Relaxed point defects in AlSbHf2Pt2 (I-42d)

Each is one defect in a periodic cell, named by the atoms that it adds and removes. Nearby atoms may have rearranged, and its site needn't be the most stable one. Unless it was free, the lattice is the bulk crystal's, which may come from another functional.

One Pt vacancy (Al10Hf20Pt19Sb10), relaxed in r2SCAN:
59
Lattice="9.4004 3.1335 -6.2648 6.2669 12.5338 -12.5296 -12.5338 6.2669 12.5296" pbc="T T T"
Sb 12.557 15.664 -15.661
Pt 10.958 14.023 -14.087
Hf 9.308 12.612 -12.522
Sb 9.357 15.626 -12.473
Hf 6.391 12.689 -9.626
Hf 6.275 18.811 -9.455
Al 6.275 9.44 -9.402
Al 6.247 15.692 -9.361
Hf 9.41 9.395 -9.336
Pt 7.835 10.91 -7.851
Pt 4.703 7.904 -7.83
Pt 4.711 14.163 -7.848
Pt 4.713 20.442 -7.83
Sb 6.296 6.268 -6.263
Al 3.116 9.402 -6.264
Hf 6.28 9.404 -6.328
Sb 6.269 12.533 -6.304
Al 3.138 15.658 -6.266
Hf 3.132 6.27 -6.21
Hf 3.133 12.533 -6.215
Hf 3.143 18.792 -6.208
Pt 4.629 4.698 -4.698
Pt 1.626 7.84 -4.709
Pt 4.634 10.967 -4.704
Pt 1.632 14.092 -4.686
Pt 1.659 20.392 -4.693
Hf 3.131 3.13 -3.182
Sb -0.046 9.438 -3.189
Hf 3.126 9.406 -3.19
Al 3.125 6.264 -3.127
Hf -0.094 12.456 -3.141
Al 3.119 12.535 -3.132
Sb 0.004 15.656 -3.13
Hf 0.005 18.812 -3.075
Pt 1.553 11.048 -1.579
Pt -1.557 14.027 -1.57
Pt 1.562 4.753 -1.544
Al 0.003 6.233 -0.001
Hf 3.136 6.261 -0.049
Hf -0.003 9.398 0.047
Hf -3.13 12.527 -0.041
Al -0.004 12.533 -0.012
Sb -3.13 15.676 -0.003
Hf 0.122 2.978 0.226
Pt -1.474 4.68 1.557
Pt -1.499 10.965 1.565
Pt -4.761 14.096 1.571
Sb -3.123 6.263 3.123
Hf -6.263 12.532 3.082
Hf -3.141 3.129 3.181
Hf -3.133 9.403 3.173
Sb -3.13 12.529 3.171
Pt -4.702 4.632 4.698
Pt -4.69 10.899 4.713
Hf -6.279 9.401 6.211
Al -3.153 9.376 6.226
Sb -6.262 6.281 6.266
Pt -7.896 4.705 7.829
Al -9.399 6.27 9.407
